Relaxed structures: Ta2Co12AlGa

In Ta2Co12AlGa, every Co atom was replaced by Ni or Ir. Each began in the structure of Ta2Co12AlGa, and the atoms and the lattice relaxed within its symmetry.

Ta2Ir12AlGa (I4/mmm), held on the lattice of Ta2Co12AlGa, relaxed in PBEsol (Quantum ESPRESSO):
{"group": "I4/mmm", "cell": {"a": 5.097, "c": 13.916}, "sites": [["Al", "2a", 0, 0, 0], ["Ga", "2b", 0, 0, 0.5], ["Ir", "4c", 0, 0.5, 0], ["Ir", "4d", 0, 0.5, 0.25], ["Ir", "16m", 0.2494, 0.2494, 0.1224], ["Ta", "4e", 0, 0, 0.2498]]}
